Relaxed structures from a DFT study of these cases:
- the reaction Rh* + Hacac(g) → Rh(acac)(g) + 0.5 H2(g) at the added Rh atom (originally bonded to 3 Rh) on Rh(111) with an adatom
- the reaction Rh* + Hacac(g) → Rh(acac)* + 0.5 H2(g) at the added Rh atom (originally bonded to 3 Rh) on Rh(111) with an adatom
- the reaction Rh(acac)* → Rh(acac)(g) at the added Rh atom (originally bonded to 3 Rh) on Rh(111) with an adatom
- the added Rh atom (originally bonded to 3 Rh) carrying 1 acac on Rh(111) with an adatom
- the etch reaction Rh(s) + Hacac(g) → Rh(acac)(g) + 0.5 H2(g) of bulk Rh (Fm-3m)

They can include metastable forms and reference structures, such as a clean host or a free molecule. Learned potentials proposed many of the starting structures, and made any amorphous part.

A slab (C5H7O2Rh76, net moment 0.6 μB), relaxed in r2SCAN+rVV10 with the first 25 atoms held:
90
Lattice="13.3927 0 0 6.6964 11.5985 0 0 0 25" pbc="T T F"
Rh 1.339 0.773 6
Rh 4.018 0.773 6
Rh 6.696 0.773 6
Rh 9.375 0.773 6
Rh 12.053 0.773 6
Rh 2.678 3.093 6
Rh 5.357 3.093 6
Rh 8.036 3.093 6
Rh 10.714 3.093 6
Rh 13.393 3.093 6
Rh 4.018 5.413 6
Rh 6.696 5.413 6
Rh 9.375 5.413 6
Rh 12.053 5.413 6
Rh 14.732 5.413 6
Rh 5.357 7.732 6
Rh 8.036 7.732 6
Rh 10.714 7.732 6
Rh 13.393 7.732 6
Rh 16.071 7.732 6
Rh 6.696 10.052 6
Rh 9.375 10.052 6
Rh 12.053 10.052 6
Rh 14.732 10.052 6
Rh 17.411 10.052 6
Rh 2.679 1.544 8.127
Rh 5.364 1.551 8.133
Rh 8.04 1.553 8.14
Rh 10.711 1.553 8.139
Rh 13.387 1.551 8.132
Rh 4.019 3.867 8.13
Rh 6.703 3.867 8.141
Rh 9.375 3.86 8.116
Rh 12.046 3.868 8.14
Rh 14.731 3.867 8.13
Rh 5.36 6.184 8.134
Rh 13.388 6.184 8.134
Rh 16.071 6.184 8.129
Rh 6.699 8.502 8.125
Rh 12.05 8.501 8.126
Rh 14.731 8.504 8.131
Rh 17.411 8.504 8.131
Rh 8.037 10.821 8.129
Rh 10.713 10.821 8.129
Rh 13.395 10.827 8.133
Rh 16.071 10.83 8.132
Rh 18.747 10.827 8.133
Rh 8.054 6.189 8.163
Rh 10.694 6.19 8.165
Rh 9.375 8.476 8.15
Rh 8.007 4.633 10.248
Rh 2.679 0.001 10.26
Rh 1.345 2.315 10.262
Rh 4.012 2.316 10.263
Rh 6.692 2.312 10.278
Rh 9.375 2.258 10.304
Rh 12.059 2.312 10.276
Rh 2.677 4.635 10.264
Rh 5.346 4.634 10.265
Rh 10.741 4.63 10.251
Rh 13.402 4.634 10.264
Rh 6.674 6.968 10.262
Rh 12.075 6.968 10.264
Rh 14.736 6.96 10.263
Rh 17.405 6.96 10.262
Rh 5.357 9.28 10.261
Rh 8.03 9.294 10.257
Rh 10.72 9.293 10.257
Rh 13.393 9.281 10.261
Rh 16.071 9.274 10.26
Rh 6.699 11.595 10.262
Rh 12.051 11.595 10.262
Rh 14.727 11.589 10.27
Rh 17.416 11.589 10.27
Rh 9.374 6.965 10.435
Rh 9.359 3.934 12.237
C 9.355 7.041 12.689
H 9.355 8.119 12.84
C 8.126 6.406 13.143
C 10.588 6.407 13.132
H 6.993 8.236 13.057
H 11.692 8.26 13.091
O 7.99 5.169 13.281
O 10.725 5.17 13.269
H 12.681 6.788 13.337
H 6.039 6.768 13.433
C 6.99 7.279 13.584
C 11.732 7.276 13.561
H 11.669 7.409 14.647
H 7.106 7.478 14.655

A slab (C5H7O2Rh76, net moment 0.2 μB), relaxed in r2SCAN+rVV10 with the first 25 atoms held:
90
Lattice="13.3927 0 0 6.6964 11.5985 0 0 0 25" pbc="T T F"
Rh 1.339 0.773 6
Rh 4.018 0.773 6
Rh 6.696 0.773 6
Rh 9.375 0.773 6
Rh 12.053 0.773 6
Rh 2.678 3.093 6
Rh 5.357 3.093 6
Rh 8.036 3.093 6
Rh 10.714 3.093 6
Rh 13.393 3.093 6
Rh 4.018 5.413 6
Rh 6.696 5.413 6
Rh 9.375 5.413 6
Rh 12.053 5.413 6
Rh 14.732 5.413 6
Rh 5.357 7.732 6
Rh 8.036 7.732 6
Rh 10.714 7.732 6
Rh 13.393 7.732 6
Rh 16.071 7.732 6
Rh 6.696 10.052 6
Rh 9.375 10.052 6
Rh 12.053 10.052 6
Rh 14.732 10.052 6
Rh 17.411 10.052 6
Rh 2.672 1.558 8.135
Rh 5.363 1.55 8.142
Rh 8.042 1.553 8.146
Rh 10.722 1.557 8.125
Rh 13.388 1.555 8.138
Rh 6.672 3.868 8.141
Rh 9.385 3.86 8.129
Rh 12.041 3.867 8.148
Rh 14.731 3.868 8.144
Rh 8.046 6.195 8.113
Rh 13.386 6.181 8.141
Rh 16.07 6.177 8.135
Rh 6.688 8.506 8.129
Rh 9.379 8.5 8.136
Rh 12.046 8.501 8.148
Rh 14.727 8.501 8.13
Rh 17.41 8.497 8.134
Rh 8.029 10.832 8.127
Rh 10.714 10.819 8.131
Rh 13.388 10.825 8.137
Rh 16.07 10.825 8.13
Rh 18.749 10.827 8.132
Rh 4.028 3.882 8.179
Rh 5.347 6.164 8.16
Rh 10.708 6.174 8.155
Rh 7.988 4.685 10.163
Rh 10.712 0.002 10.266
Rh 9.384 2.243 10.315
Rh 3.989 2.303 10.271
Rh 6.702 2.296 10.282
Rh 12.048 2.318 10.283
Rh 14.726 2.32 10.28
Rh 13.368 4.638 10.284
Rh 16.05 4.646 10.287
Rh 12.04 6.946 10.285
Rh 6.697 6.989 10.251
Rh 9.37 6.971 10.278
Rh 14.723 6.961 10.272
Rh 17.394 6.965 10.274
Rh 8.028 9.294 10.263
Rh 10.713 9.281 10.281
Rh 13.389 9.271 10.273
Rh 16.066 9.272 10.263
Rh 18.745 9.283 10.265
Rh 9.362 11.594 10.264
Rh 12.044 11.583 10.268
Rh 14.729 11.576 10.272
Rh 20.086 11.595 10.272
Rh 10.686 4.636 10.372
Rh 5.367 4.645 10.459
Rh 8.797 3.775 12.2
C 5.688 4.645 12.688
O 7.119 2.729 12.898
C 5.964 3.248 12.935
H 4.672 4.938 12.949
H 3.89 2.656 12.961
C 6.685 5.619 13.128
H 5.245 7.23 13.107
H 5.065 1.319 13.173
O 7.905 5.382 13.269
C 4.848 2.362 13.401
H 6.941 7.726 13.382
C 6.19 6.962 13.582
H 4.762 2.47 14.488
H 6.033 6.917 14.666

A slab (C5H7O2Rh76), relaxed in r2SCAN+rVV10 with the first 25 atoms held:
90
Lattice="13.3927 0 0 6.6964 11.5985 0 0 0 25" pbc="T T F"
Rh 1.339 0.773 6
Rh 4.018 0.773 6
Rh 6.696 0.773 6
Rh 9.375 0.773 6
Rh 12.053 0.773 6
Rh 2.678 3.093 6
Rh 5.357 3.093 6
Rh 8.036 3.093 6
Rh 10.714 3.093 6
Rh 13.393 3.093 6
Rh 4.018 5.413 6
Rh 6.696 5.413 6
Rh 9.375 5.413 6
Rh 12.053 5.413 6
Rh 14.732 5.413 6
Rh 5.357 7.732 6
Rh 8.036 7.732 6
Rh 10.714 7.732 6
Rh 13.393 7.732 6
Rh 16.071 7.732 6
Rh 6.696 10.052 6
Rh 9.375 10.052 6
Rh 12.053 10.052 6
Rh 14.732 10.052 6
Rh 17.411 10.052 6
Rh 2.68 1.545 8.129
Rh 5.367 1.544 8.132
Rh 8.022 1.55 8.115
Rh 10.726 1.521 8.146
Rh 13.384 1.547 8.148
Rh 4.025 3.869 8.143
Rh 6.717 3.869 8.149
Rh 9.375 3.883 8.133
Rh 12.047 3.866 8.144
Rh 14.733 3.865 8.133
Rh 5.363 6.187 8.142
Rh 8.05 6.172 8.148
Rh 10.701 6.188 8.132
Rh 13.395 6.187 8.128
Rh 16.077 6.187 8.134
Rh 6.694 8.505 8.147
Rh 9.379 8.496 8.135
Rh 12.052 8.507 8.139
Rh 14.742 8.509 8.134
Rh 17.419 8.508 8.136
Rh 8.029 10.821 8.136
Rh 10.718 10.817 8.126
Rh 13.393 10.823 8.132
Rh 16.098 10.83 8.159
Rh 18.737 10.831 8.169
Rh 9.352 2.251 10.166
Rh 2.688 0 10.265
Rh 1.366 2.321 10.265
Rh 4.019 2.318 10.266
Rh 6.689 2.314 10.274
Rh 12.068 2.346 10.297
Rh 2.694 4.637 10.271
Rh 5.369 4.636 10.279
Rh 13.422 4.65 10.27
Rh 10.786 4.699 10.319
Rh 6.705 6.941 10.282
Rh 4.025 6.954 10.275
Rh 9.38 6.961 10.285
Rh 12.056 6.96 10.272
Rh 14.742 6.963 10.265
Rh 5.37 9.256 10.284
Rh 8.044 9.275 10.275
Rh 10.722 9.277 10.275
Rh 13.396 9.276 10.268
Rh 16.075 9.262 10.273
Rh 6.73 11.58 10.273
Rh 12.05 11.588 10.268
Rh 14.711 11.594 10.253
Rh 8.049 4.625 10.376
Rh 10.708 0.007 10.457
Rh 9.756 3.43 12.182
C 10.55 0.283 12.685
O 11.526 2.474 12.824
C 11.638 1.209 12.89
H 17.493 10.855 12.954
H 19.862 11.284 12.962
C 9.217 0.676 13.134
H 13.765 1.369 13.101
H 15.214 10.231 13.117
O 8.826 1.856 13.278
C 12.96 0.682 13.363
H 13.953 11.466 13.406
C 14.989 11.185 13.596
H 12.916 0.601 14.455
H 15.115 11.068 14.678

A molecule (C5H7O2Rh), relaxed in r2SCAN+rVV10:
15
C5H7O2Rh
Rh -0.232 1.339 -2.464
O 0.623 1.894 -0.861
C 0.621 1.129 0.171
C 1.344 1.701 1.355
C 0.021 -0.132 0.245
C -0.681 -0.807 -0.759
C -1.262 -2.166 -0.502
O -0.895 -0.363 -1.946
H 2.392 1.871 1.1
H 1.29 1.04 2.216
H 0.914 2.669 1.616
H 0.11 -0.646 1.192
H -1.064 -2.502 0.512
H -0.841 -2.885 -1.207
H -2.34 -2.143 -0.669

A molecule (C5H7O2Rh, net moment 2 μB), relaxed in r2SCAN+rVV10:
15
C5H7O2Rh
Rh -1.355 -1.123 2.374
O -0.948 0.831 1.872
C -0.347 1.038 0.767
C -0.099 2.492 0.464
C 0.091 0.077 -0.164
C 0.003 -1.328 -0.151
C 0.582 -2.09 -1.315
O -0.52 -2.065 0.747
H -1.054 3.018 0.426
H 0.43 2.642 -0.474
H 0.476 2.936 1.278
H 0.58 0.488 -1.036
H 1.021 -1.439 -2.067
H -0.203 -2.694 -1.773
H 1.342 -2.782 -0.948

A molecule (C5H7O2Rh, net moment 2 μB), relaxed in r2SCAN+rVV10:
15
C5H7O2Rh
Rh 1.296 -1.575 -2.169
O 2.101 -0.761 -0.458
C 1.304 -0.128 0.309
C 1.934 0.46 1.548
C -0.075 0.081 0.127
C -0.948 -0.314 -0.902
C -2.394 0.103 -0.779
O -0.665 -0.989 -1.945
H 2.991 0.206 1.579
H 1.444 0.081 2.447
H 1.824 1.546 1.553
H -0.547 0.655 0.916
H -2.825 -0.272 0.151
H -2.962 -0.284 -1.621
H -2.476 1.191 -0.757
